Relaxed structures from a DFT study of randomly placed Si atoms on Ir sites in Ir (Fm-3m); 2.9 per 100 lattice sites

They can include metastable forms, forms that only their symmetry keeps from distorting, and reference structures, such as a clean host or a free molecule. Many lattices were held, and may come from another functional. Learned potentials proposed many of the starting structures, and made any amorphous part.

A periodic cell (202 Ir and 6 Si atoms), relaxed in PBEsol with the lattice free:
208
Lattice="3.8293 -9.5801 9.5746 3.8256 -7.6683 -11.4922 13.391 5.747 0.0034" pbc="T T T"
Ir 5.736 -7.661 -9.576
Ir 7.643 -5.773 -9.576
Ir 11.482 -5.75 -9.573
Ir 9.569 -3.832 -9.572
Ir 13.394 -3.85 -9.58
Ir 17.245 -3.85 -9.59
Ir 15.315 -1.934 -9.572
Ir 5.735 -9.586 -7.666
Ir 9.564 -9.586 -7.672
Ir 7.659 -7.691 -7.69
Ir 11.484 -7.665 -7.663
Ir 5.76 -5.753 -7.67
Ir 9.565 -5.751 -7.663
Ir 13.404 -5.753 -7.674
Ir 17.218 -5.767 -7.685
Ir 15.326 -3.871 -7.703
Ir 11.483 -3.831 -7.66
Ir 13.397 -1.928 -7.653
Ir 15.298 -0.009 -7.65
Ir 3.825 -7.667 -7.649
Ir 7.654 -3.825 -7.645
Ir 9.567 -11.5 -5.753
Ir 7.656 -9.578 -5.756
Ir 13.388 -7.666 -5.753
Ir 17.22 -7.673 -5.752
Ir 13.406 -3.832 -5.759
Ir 7.66 -1.926 -5.76
Ir 5.742 -11.507 -5.749
Ir 11.488 -9.582 -5.746
Ir 5.737 -7.669 -5.748
Ir 9.565 -7.666 -5.75
Ir 3.826 -5.757 -5.749
Ir 15.309 -5.753 -5.75
Ir 7.649 -5.747 -5.737
Ir 11.477 -5.746 -5.739
Ir 5.734 -3.835 -5.739
Ir 9.568 -3.837 -5.745
Ir 17.21 -3.839 -5.747
Ir 11.476 -1.919 -5.739
Ir 15.311 -1.895 -5.721
Ir 13.396 -0.006 -5.73
Ir 15.304 1.894 -5.724
Ir 9.569 -13.416 -3.832
Ir 7.642 -11.494 -3.845
Ir 11.476 -11.499 -3.831
Ir 15.305 -11.5 -3.836
Ir 5.744 -9.591 -3.836
Ir 9.575 -9.592 -3.837
Ir 13.385 -9.588 -3.835
Ir 17.219 -9.591 -3.828
Ir 3.825 -7.659 -3.827
Ir 7.657 -7.67 -3.838
Ir 11.481 -7.667 -3.829
Ir 15.306 -7.673 -3.836
Ir 19.134 -7.681 -3.828
Ir 17.22 -5.758 -3.833
Ir 5.732 -5.742 -3.826
Ir 9.579 -5.742 -3.833
Ir 13.397 -5.748 -3.837
Ir 3.81 -3.859 -3.827
Ir 7.641 -3.838 -3.824
Ir 11.475 -3.833 -3.826
Ir 15.314 -3.831 -3.838
Ir 5.743 -1.917 -3.819
Ir 9.555 -1.917 -3.822
Ir 13.407 -1.912 -3.832
Ir 7.656 0 -3.843
Ir 11.479 -0.009 -3.82
Si 15.31 -0.008 -3.843
Ir 13.407 1.892 -3.816
Si 3.82 -1.983 -2.078
Ir 9.552 -15.323 -1.917
Ir 7.645 -13.402 -1.916
Ir 11.484 -13.418 -1.917
Ir 15.316 -13.407 -1.928
Ir 5.742 -11.508 -1.916
Ir 9.563 -11.503 -1.916
Ir 13.388 -11.505 -1.917
Ir 17.224 -11.514 -1.915
Ir 7.656 -9.584 -1.917
Ir 11.478 -9.578 -1.909
Ir 15.305 -9.586 -1.917
Ir 19.145 -9.602 -1.91
Ir 5.745 -7.67 -1.918
Ir 9.56 -7.662 -1.918
Ir 13.393 -7.668 -1.915
Ir 17.225 -7.68 -1.913
Ir 3.8 -5.766 -1.949
Ir 7.651 -5.755 -1.918
Ir 11.483 -5.755 -1.915
Ir 15.307 -5.75 -1.917
Ir 1.919 -3.814 -1.879
Ir 5.714 -3.79 -1.885
Ir 9.559 -3.828 -1.913
Ir 13.391 -3.831 -1.917
Ir 17.225 -3.839 -1.913
Ir 7.633 -1.915 -1.899
Ir 11.483 -1.923 -1.916
Ir 15.298 -1.915 -1.924
Ir 9.542 0.004 -1.91
Ir 13.397 -0.011 -1.923
Ir 5.814 0.054 -1.937
Ir 11.482 1.911 -1.91
Ir 13.407 3.82 -1.889
Ir 7.655 -15.331 0.005
Ir 9.564 -13.411 0.002
Ir 7.655 -11.5 0.004
Ir 11.48 -11.502 -0.001
Ir 15.303 -11.49 0.007
Ir 5.743 -9.591 0.003
Ir 9.57 -9.588 0.001
Ir 13.399 -9.587 0.006
Ir 17.226 -9.591 0.002
Ir 3.833 -7.67 -0.008
Ir 7.661 -7.678 -0.002
Ir 11.473 -7.658 0
Ir 15.307 -7.668 -0.004
Ir 19.136 -7.678 0.014
Ir 5.76 -5.753 0.006
Ir 13.397 -5.751 0.003
Ir 17.222 -5.757 -0.002
Ir 9.559 -5.737 -0.001
Ir 3.82 -3.978 -0.009
Ir 7.645 -3.826 0.001
Ir 11.471 -3.836 -0.001
Ir 15.307 -3.843 0.004
Ir 9.552 -1.904 0.002
Ir 13.386 -1.93 0
Ir 2.307 -1.795 -0.003
Ir 5.272 -1.748 -0.021
Ir 0.032 -0.03 0.001
Ir 7.619 -0.024 0.004
Ir 11.477 0.023 0.025
Ir 15.279 -0.018 -0.001
Si 3.807 0.243 0
Ir 5.772 1.933 0.001
Ir 9.534 1.905 -0.011
Ir 13.374 1.913 0.019
Ir 11.489 3.803 0.023
Ir 7.656 -13.419 1.923
Ir 5.74 -11.497 1.917
Ir 9.563 -11.5 1.921
Ir 13.387 -11.498 1.921
Ir 7.657 -9.584 1.92
Ir 11.474 -9.574 1.919
Ir 15.304 -9.589 1.905
Ir 5.752 -7.673 1.924
Ir 9.563 -7.661 1.918
Ir 13.395 -7.666 1.92
Ir 17.213 -7.673 1.926
Ir 3.827 -5.767 1.919
Ir 7.649 -5.755 1.911
Ir 11.483 -5.752 1.92
Ir 15.315 -5.749 1.916
Ir 1.927 -3.804 1.88
Ir 5.712 -3.776 1.873
Ir 9.565 -3.825 1.914
Ir 13.393 -3.836 1.918
Ir 17.218 -3.83 1.92
Ir 7.629 -1.925 1.907
Ir 11.482 -1.917 1.922
Ir 15.304 -1.929 1.917
Ir 5.762 0.018 1.924
Ir 9.586 0.013 1.91
Ir 13.379 0.001 1.917
Si 11.45 1.929 1.922
Si 3.815 -1.991 2.063
Ir 7.655 -11.501 3.839
Ir 5.743 -9.589 3.839
Ir 9.565 -9.583 3.839
Ir 13.398 -9.579 3.835
Ir 3.834 -7.663 3.827
Ir 7.655 -7.663 3.829
Ir 11.482 -7.663 3.833
Ir 15.31 -7.673 3.828
Ir 13.401 -5.751 3.843
Ir 17.216 -5.761 3.83
Ir 5.736 -5.739 3.825
Ir 9.569 -5.742 3.826
Ir 3.822 -3.839 3.827
Ir 7.647 -3.836 3.819
Ir 11.481 -3.83 3.828
Ir 15.312 -3.838 3.841
Ir 9.554 -1.913 3.824
Ir 13.393 -1.918 3.835
Ir 11.48 0.011 3.825
Ir 15.305 -0.003 3.831
Ir 5.756 -7.669 5.745
Ir 9.568 -7.656 5.746
Ir 7.654 -5.742 5.734
Ir 9.566 -3.84 5.743
Ir 13.399 -3.847 5.747
Ir 17.224 -3.84 5.743
Ir 11.475 -1.928 5.741
Ir 15.304 -1.921 5.747
Ir 5.742 -11.517 5.76
Ir 7.664 -9.612 5.783
Ir 13.384 -7.671 5.763
Ir 3.834 -5.76 5.753
Ir 11.48 -5.77 5.762
Ir 15.317 -5.748 5.768
Ir 5.725 -9.57 7.65
Ir 3.826 -7.661 7.655
Ir 7.672 -7.698 7.684
Si 11.488 -7.675 7.674
Ir 9.577 -5.762 7.658
Ir 13.381 -5.762 7.664
Ir 15.321 -3.827 7.665

A periodic cell (202 Ir and 6 Si atoms), relaxed in PBEsol with the lattice free:
208
Lattice="3.834 -7.6654 -11.4936 -11.4853 3.8355 -7.6588 7.6537 11.4918 -3.8319" pbc="T T T"
Ir -1.923 3.849 -21.068
Ir -0.002 5.75 -21.068
Ir -5.743 -1.909 -19.158
Ir -1.916 5.754 -19.154
Ir -3.817 0 -19.15
Ir -1.918 1.926 -19.142
Ir -3.828 3.833 -19.147
Ir -0.002 3.844 -19.149
Ir 1.907 5.749 -19.142
Ir -0.003 7.671 -19.149
Ir -5.739 -3.83 -17.238
Ir -7.657 -1.915 -17.237
Ir -3.826 -1.92 -17.232
Ir -5.737 0.004 -17.236
Ir -1.911 -0.011 -17.225
Ir 1.907 -0.006 -17.238
Ir -3.816 1.919 -17.232
Ir -0.006 1.91 -17.248
Ir 3.833 1.912 -17.247
Ir -1.908 3.844 -17.227
Ir 1.914 3.827 -17.241
Ir 5.738 3.825 -17.249
Ir -3.831 5.744 -17.228
Ir 3.834 5.743 -17.247
Ir 0.003 5.756 -17.239
Ir -1.92 7.664 -17.235
Ir 1.918 7.667 -17.238
Ir -0.001 9.578 -17.233
Ir -3.822 -3.833 -15.322
Ir -0.004 -3.831 -15.316
Ir -5.738 -1.912 -15.319
Ir -1.916 -1.914 -15.312
Ir 1.916 -1.925 -15.328
Ir -7.657 0.003 -15.326
Ir -3.821 0.003 -15.324
Ir 0.01 -0.002 -15.332
Ir 3.831 -0.009 -15.326
Ir -5.739 1.913 -15.316
Ir -1.909 1.921 -15.313
Ir 1.917 1.915 -15.327
Ir 5.745 1.911 -15.326
Ir -3.829 3.845 -15.323
Ir 0.004 3.82 -15.328
Ir 3.834 3.827 -15.33
Ir 7.663 3.823 -15.325
Ir 1.917 5.741 -15.328
Ir 5.748 5.743 -15.329
Ir -1.896 5.753 -15.321
Ir -3.825 7.665 -15.314
Ir 0.023 7.663 -15.301
Ir 3.804 7.664 -15.308
Ir -1.903 9.581 -15.315
Ir 1.922 9.582 -15.326
Ir -0.001 -5.749 -13.408
Ir -1.911 -3.831 -13.415
Ir 1.921 -3.832 -13.412
Ir -3.832 -1.894 -13.382
Ir 0.002 -1.922 -13.408
Ir 3.834 -1.916 -13.408
Ir -9.561 0.009 -13.398
Ir -5.733 0.015 -13.403
Ir -1.922 -0.01 -13.4
Ir 1.91 -0.005 -13.407
Ir 5.748 -0.003 -13.407
Ir -7.646 1.919 -13.401
Ir -3.819 1.916 -13.397
Ir -0.002 1.915 -13.4
Ir 3.834 1.914 -13.41
Ir 7.652 1.915 -13.403
Ir -5.737 3.837 -13.402
Ir -1.912 3.828 -13.414
Ir 1.923 3.823 -13.412
Ir 5.75 3.826 -13.406
Ir 9.568 3.833 -13.412
Ir 0.021 5.739 -13.424
Ir 7.651 5.745 -13.407
Ir -3.814 5.767 -13.383
Ir 3.815 5.759 -13.413
Si 1.903 7.649 -13.4
Ir -5.732 7.659 -13.392
Ir -1.887 7.672 -13.392
Ir 5.73 7.658 -13.409
Ir -3.823 9.576 -13.4
Ir 0.001 9.575 -13.406
Ir 3.811 9.578 -13.414
Ir -1.911 11.495 -13.404
Ir 0.091 7.621 -11.559
Si -1.909 9.672 -11.562
Ir 1.909 -5.742 -11.496
Ir 0.001 -3.829 -11.487
Ir 3.839 -3.838 -11.499
Ir -1.932 -1.905 -11.485
Ir 1.914 -1.921 -11.492
Ir 5.75 -1.919 -11.493
Ir -7.648 0.003 -11.484
Si -3.813 0.008 -11.511
Ir -0.002 -0.001 -11.488
Ir 3.833 -0.012 -11.499
Ir -9.56 1.939 -11.497
Ir -5.711 1.894 -11.477
Ir -1.925 1.901 -11.494
Ir 1.917 1.91 -11.487
Ir 5.741 1.909 -11.486
Ir -7.65 3.845 -11.488
Ir -3.825 3.835 -11.49
Ir 0.013 3.834 -11.482
Ir 3.833 3.832 -11.495
Ir 7.662 3.829 -11.48
Ir -1.89 5.748 -11.49
Ir 1.924 5.716 -11.494
Ir 5.741 5.743 -11.493
Ir -5.736 5.752 -11.493
Ir 9.565 5.75 -11.492
Ir 3.802 7.66 -11.506
Ir 7.641 7.67 -11.493
Ir -5.723 9.577 -11.485
Ir 1.896 9.583 -11.497
Ir -3.818 11.499 -11.497
Ir 0.009 11.503 -11.488
Ir -1.916 13.412 -11.487
Ir -3.637 7.77 -11.388
Ir -0.201 9.462 -9.689
Ir 1.927 -3.832 -9.571
Ir -0.003 -1.923 -9.581
Ir 3.831 -1.915 -9.575
Ir -5.731 -0.005 -9.584
Ir -1.934 -0.003 -9.588
Ir 1.914 -0.007 -9.574
Ir 5.742 -0.004 -9.574
Ir -7.632 1.922 -9.562
Ir -3.829 1.914 -9.574
Ir -0.011 1.911 -9.57
Ir 3.833 1.908 -9.583
Ir -9.568 3.833 -9.577
Ir -5.738 3.813 -9.557
Ir -1.912 3.838 -9.575
Ir 1.932 3.812 -9.559
Ir 5.74 3.829 -9.577
Ir -3.824 5.747 -9.577
Ir 3.83 5.747 -9.577
Ir 7.658 5.747 -9.573
Ir -7.647 5.752 -9.57
Ir -0.012 5.763 -9.58
Ir -5.721 7.664 -9.583
Ir 1.903 7.677 -9.585
Ir 5.741 7.669 -9.575
Ir -7.651 9.581 -9.577
Ir 3.811 9.579 -9.582
Ir -1.926 11.486 -9.588
Ir 1.904 11.501 -9.586
Ir 0.008 13.415 -9.575
Si -1.907 7.578 -9.519
Ir -3.867 9.619 -9.541
Ir -1.916 -1.913 -7.663
Ir 1.916 -1.913 -7.664
Ir -3.852 0.014 -7.671
Ir 3.832 -0.003 -7.657
Si -5.768 1.906 -7.659
Ir -1.911 1.917 -7.651
Ir 1.907 1.915 -7.652
Ir 5.743 1.917 -7.656
Ir -7.65 3.821 -7.658
Ir -3.838 3.821 -7.662
Ir -5.746 5.746 -7.668
Ir -1.913 5.75 -7.664
Ir 1.909 5.742 -7.665
Ir 5.743 5.743 -7.664
Ir -3.814 7.665 -7.678
Ir -0.017 7.655 -7.671
Ir 3.823 7.657 -7.668
Ir 7.648 7.663 -7.667
Ir -1.932 9.592 -7.656
Ir 1.897 9.57 -7.67
Ir 5.738 9.581 -7.661
Ir -0.009 11.473 -7.691
Ir 3.829 11.489 -7.665
Ir 1.913 13.394 -7.676
Ir -0.004 0.017 -7.644
Ir -0.005 3.815 -7.647
Ir 3.836 3.834 -7.649
Ir -3.84 1.912 -5.76
Ir -5.74 3.821 -5.76
Ir -3.837 5.742 -5.756
Ir 1.913 7.662 -5.751
Ir 3.819 9.579 -5.759
Ir 5.738 11.495 -5.755
Ir 0.01 -1.91 -5.74
Ir -1.91 0.007 -5.748
Ir 1.892 0.011 -5.75
Si 0.013 1.917 -5.748
Ir 3.827 1.916 -5.748
Ir -1.913 3.807 -5.735
Ir 1.902 3.822 -5.747
Ir -0.001 5.739 -5.748
Ir 3.838 5.751 -5.742
Ir 5.741 7.654 -5.746
Ir 7.661 9.568 -5.748
Ir -0.005 0.019 -3.842
Ir -1.9 1.92 -3.845
Ir 1.919 1.91 -3.84
Ir 0.005 3.817 -3.842
Ir 3.838 3.834 -3.831
Ir 1.916 5.743 -3.832
Ir 3.823 7.662 -3.837
Ir 5.726 9.585 -3.841
Ir -0.008 1.917 -1.929
Ir 1.919 3.831 -1.918
Ir -0.002 0.001 -0.007

A periodic cell (202 Ir and 6 Si atoms), relaxed in PBEsol with the lattice free:
208
Lattice="-0.0015 11.4867 -7.6571 -0.0002 -7.6589 -11.4872 -15.3265 0.0013 -0.0011" pbc="T T T"
Ir -3.82 3.826 -19.131
Ir -11.508 1.908 -17.232
Ir -7.654 1.922 -17.229
Ir -3.814 1.925 -17.23
Ir -0.028 1.941 -17.228
Ir -13.415 3.822 -17.237
Ir -9.571 3.83 -17.234
Ir -5.758 3.833 -17.233
Si -1.899 3.813 -17.233
Ir -15.324 0.002 -15.321
Ir -11.495 -0.013 -15.321
Ir -7.669 -0.004 -15.308
Ir -3.832 -0.001 -15.315
Ir -13.416 1.919 -15.319
Ir -9.581 1.913 -15.321
Ir -5.745 1.919 -15.312
Ir -1.919 1.93 -15.324
Ir -11.49 3.835 -15.312
Ir -7.66 3.842 -15.32
Ir -3.831 3.835 -15.324
Ir -0.016 3.843 -15.327
Ir -13.416 5.742 -15.318
Ir -9.565 5.742 -15.331
Ir -5.756 5.75 -15.336
Ir -1.922 5.73 -15.33
Ir -13.414 -3.829 -13.403
Ir -9.579 -3.836 -13.407
Ir -5.747 -3.84 -13.402
Ir -1.915 -3.827 -13.408
Ir -11.486 -1.915 -13.392
Ir -7.662 -1.912 -13.394
Ir -3.845 -1.917 -13.388
Ir 0 -1.913 -13.383
Ir -13.413 0.005 -13.413
Ir -9.582 0.005 -13.401
Ir -5.744 0.003 -13.404
Ir -1.918 0 -13.402
Ir -11.497 1.922 -13.403
Ir -7.668 1.91 -13.401
Ir -3.831 1.917 -13.409
Ir -0.002 1.914 -13.412
Ir -13.409 3.826 -13.399
Ir -9.58 3.837 -13.384
Ir -5.756 3.826 -13.395
Ir -1.916 3.831 -13.403
Ir -15.326 5.748 -13.403
Ir -11.483 5.75 -13.381
Ir -7.679 5.754 -13.392
Ir -3.836 5.751 -13.397
Ir -0.012 -7.656 -11.481
Ir -7.658 -7.64 -11.473
Ir -1.921 -5.756 -11.465
Ir -13.412 -5.741 -11.486
Ir -9.566 -5.742 -11.471
Ir -5.754 -5.741 -11.473
Ir -11.493 -3.832 -11.49
Ir -7.665 -3.846 -11.462
Ir -3.831 -3.838 -11.487
Ir 0 -3.84 -11.482
Ir -13.414 -1.911 -11.497
Ir -9.582 -1.921 -11.489
Ir -5.754 -1.922 -11.494
Ir -1.906 -1.907 -11.505
Ir -15.32 0.013 -11.485
Ir -11.495 0.011 -11.482
Ir -7.664 0.005 -11.483
Ir -3.839 0.009 -11.486
Ir -13.418 1.909 -11.485
Ir -9.577 1.918 -11.484
Ir -5.745 1.912 -11.486
Ir -1.918 1.914 -11.488
Ir -15.325 3.827 -11.492
Ir -11.495 3.831 -11.493
Ir -7.671 3.84 -11.497
Ir -3.834 3.83 -11.491
Ir -13.396 5.745 -11.492
Ir -5.762 5.745 -11.481
Ir -1.92 5.749 -11.487
Si -9.574 5.771 -11.519
Ir -11.484 7.643 -11.483
Ir -15.319 7.654 -11.487
Ir -7.673 7.657 -11.489
Ir -3.84 7.657 -11.487
Ir -3.835 -5.757 -9.564
Ir -0.006 -5.756 -9.57
Ir -11.495 -5.742 -9.569
Si -7.667 -5.749 -9.579
Ir -13.399 -3.824 -9.575
Ir -9.567 -3.829 -9.562
Ir -5.76 -3.823 -9.563
Ir -1.924 -3.829 -9.576
Ir -11.489 -1.918 -9.563
Ir -3.842 -1.916 -9.571
Ir -0.002 -1.919 -9.573
Ir -13.405 -0.009 -9.572
Ir -9.571 -0.026 -9.554
Ir -5.752 -0.019 -9.558
Ir -1.927 -0.009 -9.573
Ir -11.495 1.909 -9.577
Ir -7.666 1.912 -9.571
Ir -3.832 1.911 -9.575
Ir -0.001 1.909 -9.571
Ir -13.409 3.83 -9.57
Ir -9.579 3.841 -9.593
Ir -5.753 3.832 -9.579
Ir -1.917 3.829 -9.572
Ir -15.326 5.739 -9.583
Ir -11.483 5.735 -9.579
Ir -7.675 5.738 -9.588
Ir -3.835 5.74 -9.568
Ir -9.58 7.641 -9.587
Ir -1.918 7.649 -9.574
Ir -13.409 7.658 -9.566
Ir -5.749 7.66 -9.573
Ir -11.486 9.573 -9.587
Ir -7.667 9.565 -9.581
Ir -3.842 9.575 -9.575
Ir -0.001 9.568 -9.578
Ir -7.651 -1.932 -9.549
Ir -11.474 -3.812 -7.657
Ir -7.666 -3.825 -7.653
Ir -3.852 -3.81 -7.662
Ir -0.002 -3.831 -7.66
Ir -13.407 -1.914 -7.653
Si -5.753 -1.907 -7.65
Ir -1.92 -1.918 -7.653
Ir -11.484 -0.009 -7.659
Ir -7.66 -0.015 -7.66
Ir -3.848 -0.015 -7.657
Ir -0.001 -0.003 -7.657
Ir -13.412 1.919 -7.66
Ir -9.585 1.913 -7.657
Ir -5.744 1.916 -7.664
Ir -1.915 1.917 -7.662
Ir -15.323 3.815 -7.658
Ir -11.489 3.827 -7.652
Ir -7.67 3.821 -7.661
Ir -3.839 3.816 -7.658
Ir -9.595 5.746 -7.65
Ir -5.751 5.744 -7.655
Ir -1.914 5.742 -7.654
Ir -15.323 7.665 -7.66
Ir -11.492 7.65 -7.66
Ir -7.67 7.664 -7.668
Ir -3.832 7.662 -7.661
Ir -13.416 9.564 -7.664
Ir -9.579 9.575 -7.656
Ir -5.747 9.571 -7.66
Ir -1.918 9.575 -7.66
Si -9.572 -1.932 -7.638
Ir -13.402 5.736 -7.645
Ir -9.575 -3.818 -5.753
Ir -5.757 -3.815 -5.762
Ir -11.481 -1.917 -5.759
Ir -7.666 -1.914 -5.76
Ir -3.846 -1.912 -5.757
Ir -9.575 -0.004 -5.759
Ir -5.759 -0.007 -5.759
Ir -3.84 5.746 -5.753
Ir -15.314 5.753 -5.756
Ir -13.403 -3.83 -5.747
Ir -1.92 -3.825 -5.74
Ir 0 -1.916 -5.744
Ir -13.408 0.007 -5.744
Ir -1.914 0.009 -5.742
Ir -11.498 1.914 -5.736
Ir -7.661 1.907 -5.741
Ir -3.832 1.911 -5.738
Ir -0.005 1.911 -5.73
Ir -13.394 3.843 -5.741
Ir -9.592 3.844 -5.747
Ir -5.753 3.824 -5.74
Ir -1.912 3.828 -5.741
Ir -7.665 5.749 -5.749
Si -11.503 5.765 -5.75
Ir -13.379 7.639 -5.742
Ir -9.591 7.657 -5.74
Ir -5.757 7.66 -5.741
Ir -1.919 7.667 -5.742
Ir -13.419 -1.912 -3.831
Ir -9.585 -1.909 -3.829
Ir -5.737 -1.907 -3.829
Ir -1.914 -1.921 -3.83
Ir -15.321 -0.006 -3.826
Ir -11.503 -0.005 -3.824
Ir -7.657 -0.008 -3.83
Ir -3.836 -0.006 -3.832
Ir -13.404 1.92 -3.824
Ir -9.578 1.92 -3.823
Ir -5.749 1.919 -3.823
Ir -1.923 1.908 -3.817
Ir -15.321 3.837 -3.83
Ir -11.497 3.846 -3.843
Ir -7.67 3.834 -3.825
Ir -3.832 3.837 -3.832
Ir -13.402 5.742 -3.833
Ir -9.598 5.745 -3.845
Ir -5.75 5.743 -3.83
Ir -1.912 5.742 -3.827
Ir -13.41 0.001 -1.915
Ir -9.575 0.004 -1.905
Ir -5.752 0.009 -1.908
Ir -1.916 -0.003 -1.908
Ir -11.5 1.913 -1.914
Ir -7.666 1.916 -1.911
Ir -3.824 1.913 -1.915
Ir -0.001 1.915 -1.915
Ir -11.499 0.002 -0.006
